Relaxed structures: Fm-3m Pt(111) on Fd-3m LaNi2(111)

13 cells of Pt(111) on 4 of LaNi2(111), with [13-4] along [10-1]; the film is strained by +2.6% and +2.6% in the plane and −3.1% along its normal. The learned potential PET-MAD placed the film on the substrate, for up to three pairs of terminations. DFT then relaxed up to 6 Å on each side of the interface, with the rest of the substrate held and the rest of the film rigid, and the same atoms of each slab alone.

The strained slab of Fm-3m Pt(111) alone (Pt78), relaxed in r2SCAN+rVV10:
78
Lattice="10.2909 0 0 -5.1454 8.9122 0 0 0 24" pbc="T T F"
Pt 9.472 0.247 6.542
Pt 1.952 0.932 6.542
Pt 4.722 1.618 6.542
Pt 7.493 2.304 6.542
Pt -0.027 2.989 6.542
Pt 2.743 3.675 6.542
Pt 5.514 4.36 6.542
Pt -2.007 5.046 6.542
Pt 0.764 5.731 6.542
Pt 3.535 6.417 6.542
Pt -3.986 7.102 6.542
Pt -1.215 7.788 6.542
Pt 1.556 8.473 6.542
Pt 3.543 0.468 8.76
Pt 6.314 1.153 8.76
Pt 9.084 1.839 8.76
Pt 1.564 2.524 8.76
Pt 4.335 3.21 8.76
Pt 7.105 3.895 8.76
Pt -0.415 4.581 8.76
Pt 2.356 5.266 8.76
Pt 5.126 5.952 8.76
Pt -2.394 6.638 8.76
Pt 0.377 7.323 8.76
Pt 3.147 8.009 8.76
Pt -4.373 8.694 8.76
Pt 5.135 0.013 10.925
Pt 7.906 0.698 10.925
Pt 0.386 1.384 10.925
Pt 3.156 2.069 10.925
Pt 5.927 2.755 10.925
Pt -1.593 3.44 10.925
Pt 1.177 4.126 10.925
Pt 3.948 4.811 10.925
Pt 6.719 5.497 10.925
Pt -0.802 6.183 10.925
Pt 1.969 6.868 10.925
Pt 4.74 7.554 10.925
Pt -2.781 8.239 10.925
Pt 9.494 0.242 13.09
Pt 1.974 0.928 13.09
Pt 4.745 1.613 13.09
Pt 7.515 2.299 13.09
Pt -0.005 2.984 13.09
Pt 2.766 3.67 13.09
Pt 5.536 4.355 13.09
Pt -1.984 5.041 13.09
Pt 0.787 5.726 13.09
Pt 3.557 6.412 13.09
Pt -3.963 7.098 13.09
Pt -1.192 7.783 13.09
Pt 1.578 8.469 13.09
Pt 3.558 0.472 15.267
Pt 6.329 1.157 15.267
Pt 9.099 1.843 15.267
Pt 1.579 2.529 15.267
Pt 4.35 3.214 15.267
Pt 7.12 3.9 15.267
Pt -0.4 4.585 15.267
Pt 2.371 5.271 15.267
Pt 5.141 5.956 15.267
Pt -2.379 6.642 15.267
Pt 0.392 7.327 15.267
Pt 3.162 8.013 15.267
Pt -4.358 8.698 15.267
Pt 5.142 0.018 17.483
Pt 7.912 0.704 17.483
Pt 0.392 1.389 17.483
Pt 3.163 2.075 17.483
Pt 5.933 2.76 17.483
Pt -1.587 3.446 17.483
Pt 1.184 4.131 17.483
Pt 3.954 4.817 17.483
Pt 6.725 5.502 17.483
Pt -0.795 6.188 17.483
Pt 1.975 6.873 17.483
Pt 4.746 7.559 17.483
Pt -2.774 8.245 17.483

The interface (La24Ni48Pt78), relaxed in r2SCAN+rVV10:
150
Lattice="10.2909 0 0 -5.1454 8.9122 0 0 0 38.4" pbc="T T F"
La 2.577 1.48 6.529
La 7.722 1.48 6.529
La 0.004 5.936 6.529
La 5.15 5.936 6.529
Ni 0.01 2.978 6.606
Ni 5.155 2.978 6.606
Ni -2.563 7.434 6.606
Ni 2.583 7.434 6.606
Ni 0.005 1.422 8.362
Ni 5.151 1.422 8.362
Ni -1.337 3.738 8.365
Ni 1.344 3.739 8.367
Ni 3.808 3.738 8.365
Ni 6.489 3.739 8.367
Ni -2.567 5.878 8.362
Ni 2.578 5.878 8.362
Ni -3.91 8.194 8.365
Ni -1.229 8.195 8.367
Ni 1.235 8.194 8.365
Ni 3.916 8.195 8.367
La 2.579 1.477 9.821
La 7.725 1.477 9.821
La 0.006 5.933 9.821
La 5.152 5.933 9.821
Ni -2.568 4.452 10.455
Ni 2.577 4.452 10.455
Ni -5.141 8.908 10.455
Ni 0.004 8.908 10.455
La 0.004 2.964 10.906
La 5.15 2.964 10.906
La -2.568 7.42 10.906
La 2.577 7.42 10.906
Ni 1.286 0.743 12.487
Ni 3.859 0.743 12.487
Ni 6.432 0.743 12.487
Ni 9.004 0.743 12.487
Ni 2.573 2.971 12.487
Ni 7.718 2.971 12.487
Ni -1.286 5.199 12.487
Ni 1.286 5.199 12.487
Ni 3.859 5.199 12.487
Ni 6.432 5.199 12.487
Ni 0 7.427 12.487
Ni 5.145 7.427 12.487
La -0.012 2.993 14.037
La 5.145 2.972 14.04
La -2.557 7.428 14.034
La 2.554 7.418 14.036
Ni 2.566 1.494 14.538
Ni 7.712 1.482 14.538
Ni 5.15 5.944 14.536
Ni -0.003 5.944 14.562
La 10.284 0.003 15.211
La -2.569 4.482 15.294
La 2.547 4.46 15.288
La 0.006 8.898 15.299
Ni 2.547 0.012 16.548
Ni 9.006 2.205 16.548
Ni 3.885 6.697 16.547
Ni 7.721 0.004 16.569
Ni 1.292 2.225 16.567
Ni 6.428 2.204 16.558
Ni 3.841 2.253 16.558
Ni 0.002 4.461 16.584
Ni 5.167 4.464 16.56
Ni -1.283 6.68 16.584
Ni 1.282 6.689 16.583
Ni 6.429 6.685 16.567
La 10.279 0.004 18.573
La 4.658 0.293 18.697
La 7.674 3.948 18.696
La 2.991 4.732 18.687
Pt 3.801 2.063 20.836
Pt 6.546 2.353 20.831
Pt 4.922 4.59 20.828
Pt -0.066 5.976 20.834
Pt 2.774 6.619 20.849
Pt 8.644 0.498 20.858
Pt 1.146 1.195 20.86
Pt -0.903 3.199 20.854
Pt 1.739 3.866 20.948
Pt -2.785 5.487 20.943
Pt 5.476 7.337 20.873
Pt -2.037 8.098 20.85
Pt 0.89 8.573 20.949
Pt 4.313 0.294 23.085
Pt -0.465 1.627 23.134
Pt 5.086 3.005 23.122
Pt 7.816 3.695 23.085
Pt 3.128 5.029 23.089
Pt 3.905 7.799 23.142
Pt -3.624 8.509 23.136
Pt 7.069 0.941 23.173
Pt 2.308 2.323 23.175
Pt 0.258 4.387 23.157
Pt 5.874 5.757 23.172
Pt -1.6 6.495 23.162
Pt 1.158 7.042 23.156
Pt 10.229 0.032 25.334
Pt 2.721 0.717 25.317
Pt 5.466 1.402 25.329
Pt 8.247 2.103 25.318
Pt 0.715 2.776 25.33
Pt 3.506 3.471 25.329
Pt 6.277 4.133 25.323
Pt -1.274 4.836 25.33
Pt 1.526 5.493 25.33
Pt 4.28 6.188 25.322
Pt -3.224 6.9 25.331
Pt -0.44 7.591 25.329
Pt 2.317 8.25 25.331
Pt 8.645 0.489 27.489
Pt 1.125 1.175 27.489
Pt 3.896 1.86 27.489
Pt 6.666 2.546 27.489
Pt -0.854 3.232 27.489
Pt 1.917 3.917 27.489
Pt 4.687 4.603 27.489
Pt -2.833 5.288 27.489
Pt -0.062 5.974 27.489
Pt 2.708 6.659 27.489
Pt 5.479 7.345 27.489
Pt -2.041 8.03 27.489
Pt 0.729 8.716 27.489
Pt 4.29 0.262 29.666
Pt 7.061 0.948 29.666
Pt -0.459 1.633 29.666
Pt 2.312 2.319 29.666
Pt 5.082 3.004 29.666
Pt 7.853 3.69 29.666
Pt 0.332 4.375 29.666
Pt 3.103 5.061 29.666
Pt 5.874 5.746 29.666
Pt -1.647 6.432 29.666
Pt 1.124 7.117 29.666
Pt 3.895 7.803 29.666
Pt -3.626 8.489 29.666
Pt 10.225 0.035 31.881
Pt 2.705 0.721 31.881
Pt 5.476 1.407 31.881
Pt 8.246 2.092 31.881
Pt 0.726 2.778 31.881
Pt 3.496 3.463 31.881
Pt 6.267 4.149 31.881
Pt -1.253 4.834 31.881
Pt 1.517 5.52 31.881
Pt 4.288 6.205 31.881
Pt -3.232 6.891 31.881
Pt -0.462 7.577 31.881
Pt 2.309 8.262 31.881
